Relaxed surfaces of In2SnMgN4 (Pmn21)

Miller indices refer to the conventional cell with roughly a = 7.0 Å, b = 6.0 Å, c = 5.6 Å. A slab's termination, or an adsorbate's site, needn't be the most stable one. Unless it was free, the lattice is the bulk crystal's, which may come from another functional.

A (010) slab (8 In, 4 Mg, 16 N and 4 Sn atoms), relaxed in r2SCAN+rVV10:
32
Lattice="5.5906 0 0 0 6.9684 0 0 0 24.3248" pbc="T T F"
N 3.432 1.75 7.214
N 3.432 5.219 7.214
In 5.46 1.746 7.427
In 5.46 5.223 7.427
Sn 2.849 0 8.057
Mg 2.826 3.484 8.09
N 0.779 0 8.181
N 0.762 3.484 8.245
N 3.535 0 10.064
N 3.548 3.484 10.127
Mg 0.031 0 10.197
Sn 0.018 3.484 10.217
In 2.839 1.724 11.111
N 0.663 1.754 11.126
N 0.663 5.215 11.126
In 2.839 5.244 11.111
N 3.458 1.731 13.199
In 0.043 1.76 13.214
In 0.043 5.208 13.214
N 3.458 5.238 13.199
Sn 2.814 0 14.108
Mg 2.826 3.484 14.127
N 0.753 0 14.198
N 0.739 3.484 14.261
N 3.557 0 16.08
N 3.574 3.484 16.143
Mg 0.031 0 16.235
Sn 0.054 3.484 16.267
In 2.665 1.739 16.898
In 2.665 5.23 16.898
N 0.637 1.734 17.111
N 0.637 5.234 17.111

A (110) slab (12 In, 6 Mg, 24 N and 6 Sn atoms), relaxed in r2SCAN+rVV10:
48
Lattice="5.5906 0 0 0 9.2014 0 0 0 27.2171" pbc="T T F"
N 0.761 2.025 7.154
Mg 2.732 1.843 7.311
N 3.454 9.19 7.583
In 5.502 0.219 7.707
N 0.657 5.223 8.327
In 2.717 5.189 8.529
Sn 0.05 3.286 8.574
N 3.554 3.265 8.581
Sn 2.815 8.536 9.392
N 0.75 8.544 9.463
In 0.024 6.575 9.838
N 3.455 6.617 9.877
N 0.638 2.595 10.491
In 2.812 2.571 10.551
N 3.528 0.582 10.901
Mg 0.031 0.64 10.962
Mg 2.819 5.919 11.771
N 0.733 5.957 11.789
In 0.028 3.938 12.054
N 3.44 3.943 12.097
N 0.647 9.14 12.836
In 2.817 9.178 12.835
N 3.537 7.197 13.238
Sn 0.016 7.212 13.254
N 0.742 3.29 13.98
Sn 2.811 3.274 13.963
In 0.022 1.309 14.382
N 3.442 1.347 14.381
N 0.645 6.544 15.12
In 2.823 6.549 15.163
N 3.528 4.53 15.428
Mg 0.024 4.568 15.446
Mg 2.826 0.645 16.255
N 0.733 0.703 16.316
In 0.016 7.916 16.667
N 3.433 7.892 16.726
N 0.66 3.87 17.34
In 2.819 3.912 17.379
N 3.545 1.943 17.754
Sn 0.02 1.951 17.825
N 0.758 7.222 18.636
Sn 2.846 7.201 18.644
In 5.513 5.298 18.688
N 3.452 5.264 18.89
In 2.707 1.066 19.51
N 0.658 1.297 19.634
Mg 5.527 8.644 19.906
N 3.557 8.462 20.063

A (230) slab (24 In, 12 Mg, 48 N and 12 Sn atoms), relaxed in r2SCAN+rVV10:
96
Lattice="5.5906 0 0 0 24.1135 0 0 0 26.4765" pbc="T T F"
N 0.773 2.536 7.124
N 3.468 0.468 7.199
In 5.507 0.666 7.347
Mg 2.741 2.323 7.255
Sn 0.057 3.53 8.738
N 3.562 3.513 8.744
N 0.658 5.485 8.81
N 3.451 9.613 8.847
Sn 2.854 23.499 8.805
N 0.765 11.693 8.918
N 0.782 23.572 8.894
In 2.718 5.415 9
In 5.497 9.812 9.022
Mg 2.736 11.484 9.021
N 3.444 21.57 9.015
In 5.475 21.701 9.182
N 3.533 0.429 10.537
In 2.826 2.44 10.536
N 0.649 2.5 10.495
In 0.025 6.558 10.53
N 0.748 8.569 10.543
Sn 2.814 8.581 10.473
Mg 0.043 0.5 10.631
N 3.455 6.602 10.567
Sn 0.049 12.623 10.569
N 3.553 12.602 10.564
Mg 2.827 20.519 10.643
N 0.655 14.571 10.719
N 3.424 18.552 10.753
N 0.756 20.594 10.779
In 2.718 14.498 10.902
In 5.462 18.679 10.945
N 3.525 9.496 12.206
In 0.046 3.538 12.282
N 3.45 3.534 12.315
Mg 2.818 5.54 12.273
N 0.731 5.584 12.322
Mg 0.028 9.543 12.258
N 0.636 11.554 12.314
In 2.845 23.572 12.323
In 2.819 11.518 12.36
Sn 2.819 17.596 12.431
N 3.543 21.541 12.416
N 0.661 23.554 12.351
In 0.02 15.563 12.486
N 3.453 15.614 12.518
N 0.754 17.576 12.503
Sn 0.02 21.595 12.486
Sn 2.815 2.492 13.99
Sn 0.024 6.491 14.045
N 3.549 6.512 13.973
N 0.657 8.473 13.959
In 2.815 8.524 13.991
N 3.456 0.534 14.125
N 0.748 2.546 14.061
In 0.023 12.569 14.116
In 0.05 0.516 14.154
N 3.431 12.534 14.163
Mg 2.823 14.545 14.218
Mg 0.023 18.548 14.204
N 3.526 18.504 14.155
In 2.841 20.55 14.194
N 0.655 20.553 14.162
N 0.73 14.592 14.27
In 2.666 5.408 15.532
In 5.513 9.589 15.575
N 3.551 3.493 15.697
N 0.629 5.535 15.724
Mg 0.031 3.569 15.834
N 3.45 9.516 15.758
Mg 2.838 23.587 15.846
N 0.758 11.486 15.913
Sn 2.844 11.464 15.907
N 3.543 15.518 15.933
N 0.66 17.485 15.909
In 2.82 17.53 15.946
In 0.03 21.648 15.941
N 0.738 23.658 15.94
Sn 0.019 15.506 16.004
N 3.445 21.587 15.981
In 2.68 2.386 17.294
N 0.648 2.518 17.461
Mg 5.531 12.604 17.455
In 2.702 14.275 17.454
In 5.513 18.673 17.477
N 3.578 0.515 17.582
N 3.561 12.395 17.559
N 0.656 14.474 17.629
Sn 0.059 0.588 17.671
N 3.453 18.603 17.667
N 0.767 20.574 17.732
Sn 2.853 20.558 17.739
In 2.711 23.421 19.13
Mg 5.536 21.765 19.222
N 0.672 23.62 19.278
N 3.568 21.551 19.353

A (100) slab (8 In, 4 Mg, 16 N and 4 Sn atoms), relaxed in r2SCAN+rVV10 with the first 16 atoms held:
32
Lattice="5.5906 0 0 0 6.0089 0 0 0 26.551" pbc="T T F"
N 0.639 1.955 10.654
In 2.81 1.988 10.677
In 0.015 4.021 10.664
N 3.434 4.054 10.687
N 3.522 0.934 12.413
Mg 0.02 0.991 12.413
N 0.734 5.037 12.413
Sn 2.803 5.011 12.413
In 2.81 1.988 14.149
N 3.434 4.054 14.138
N 0.639 1.955 14.171
In 0.015 4.021 14.161
Sn 0.008 0.998 15.897
N 3.529 0.972 15.897
Mg 2.816 5.018 15.897
N 0.726 5.075 15.897
N 3.436 4.097 7.142
N 0.667 1.967 7.224
In 2.735 2.176 7.338
In 5.463 3.917 7.335
Sn 0.014 0.993 8.912
N 3.538 0.965 8.913
Mg 2.821 5.031 8.871
N 0.741 5.078 8.909
N 0.65 1.958 17.626
In 2.82 2.006 17.68
In 0.036 4.017 17.68
N 3.462 4.047 17.662
Mg 5.539 0.88 19.247
Sn 2.699 5.22 19.172
N 3.557 0.987 19.412
N 0.743 5.047 19.396

A (120) slab (16 In, 8 Mg, 32 N and 8 Sn atoms), relaxed in r2SCAN+rVV10:
64
Lattice="5.5906 0 0 0 15.1771 0 0 0 26.2726" pbc="T T F"
N 3.465 0.836 7.197
In 5.504 1.013 7.369
N 0.771 2.896 7.393
Mg 2.739 2.668 7.494
N 3.442 12.799 8.614
Sn 2.853 14.739 8.656
In 5.473 12.909 8.796
N 0.781 14.801 8.755
Sn 0.055 3.671 9.121
N 3.56 3.653 9.125
N 0.655 5.602 9.443
In 2.716 5.507 9.62
N 3.424 9.588 9.947
Mg 2.825 11.552 10.095
In 5.46 9.689 10.155
N 0.755 11.611 10.241
N 3.533 0.375 10.506
Mg 0.042 0.434 10.609
N 0.648 2.434 10.738
In 2.824 2.367 10.77
In 0.02 6.399 11.305
N 3.453 6.449 11.344
Sn 2.817 8.426 11.489
N 0.753 8.399 11.561
N 3.542 12.342 11.982
Sn 0.018 12.388 12.06
N 0.659 14.346 12.184
In 2.844 14.366 12.158
In 0.043 3.216 12.651
N 3.449 3.21 12.68
Mg 2.818 5.199 12.905
N 0.733 5.237 12.964
N 3.528 9.12 13.308
Mg 0.023 9.158 13.367
N 0.654 11.147 13.592
In 2.839 11.141 13.622
N 3.454 0.01 14.088
In 0.048 15.167 14.115
Sn 2.814 1.969 14.213
N 0.747 2.014 14.29
N 3.548 5.958 14.712
Sn 0.022 5.93 14.784
N 0.658 7.908 14.928
In 2.816 7.958 14.968
N 3.444 11.923 15.535
In 0.029 11.989 15.502
Mg 2.837 13.922 15.663
N 0.737 13.982 15.766
N 3.55 2.746 16.032
In 2.665 4.667 16.118
Mg 0.03 2.805 16.178
N 0.628 4.768 16.325
In 5.511 8.85 16.653
N 3.45 8.754 16.83
N 0.765 10.703 17.147
Sn 2.85 10.685 17.152
In 2.678 1.448 17.477
N 3.576 14.732 17.517
Sn 0.058 14.794 17.616
N 0.647 1.557 17.659
Mg 5.534 11.689 18.779
N 3.566 11.46 18.88
In 2.709 13.343 18.904
N 0.67 13.521 19.076

A (210) slab (16 In, 8 Mg, 32 N and 8 Sn atoms), relaxed in r2SCAN+rVV10:
64
Lattice="5.5906 0 0 0 13.892 0 0 0 24.4633" pbc="T T F"
N 0.78 0.935 7.23
N 0.704 7.846 7.238
N 0.644 11.25 7.206
N 0.639 4.286 7.26
Mg 2.743 0.864 7.428
In 2.654 11.298 7.411
In 2.685 4.317 7.458
Sn 2.641 7.839 7.489
Mg 0.029 9.576 8.11
In 0.071 13.051 8.097
Sn 0.057 2.538 8.167
N 3.566 2.574 8.195
In 0.026 6.085 8.168
N 3.465 6.123 8.231
N 3.559 9.503 8.174
N 3.494 13.058 8.27
N 0.646 2.574 10.199
N 0.729 6.136 10.246
N 0.648 9.497 10.198
Sn 2.811 13.038 10.249
N 0.754 13.068 10.232
In 2.806 2.57 10.266
Mg 2.812 6.082 10.296
In 2.808 9.561 10.27
N 3.549 0.809 11.213
Mg 0.045 0.85 11.208
In 0.027 4.35 11.209
Sn 0.021 7.811 11.207
N 3.537 7.786 11.209
In 0.044 11.313 11.197
N 3.465 11.341 11.238
N 3.443 4.366 11.271
N 0.669 0.803 13.225
N 0.648 7.778 13.192
In 2.84 0.831 13.267
Sn 2.816 4.333 13.257
N 0.742 4.358 13.255
In 2.823 7.795 13.255
N 0.753 11.335 13.251
Mg 2.841 11.294 13.256
In 0.013 2.583 14.194
N 3.524 6.008 14.217
Mg 0.017 6.063 14.167
In 0.011 9.574 14.197
Sn 0.015 12.998 14.214
N 3.549 12.968 14.231
N 3.443 2.647 14.265
N 3.441 9.57 14.264
N 0.67 6.021 16.232
N 0.699 12.978 16.194
N 0.763 2.641 16.289
In 2.822 6.059 16.296
N 0.771 9.57 16.269
Sn 2.852 9.606 16.296
Mg 2.825 2.568 16.353
In 2.866 12.985 16.366
Sn 5.436 4.306 16.974
In 5.48 7.827 17.005
Mg 5.538 11.28 17.035
In 5.449 0.846 17.052
N 3.5 4.298 17.226
N 3.434 7.858 17.203
N 3.575 11.209 17.233
N 3.439 0.894 17.257
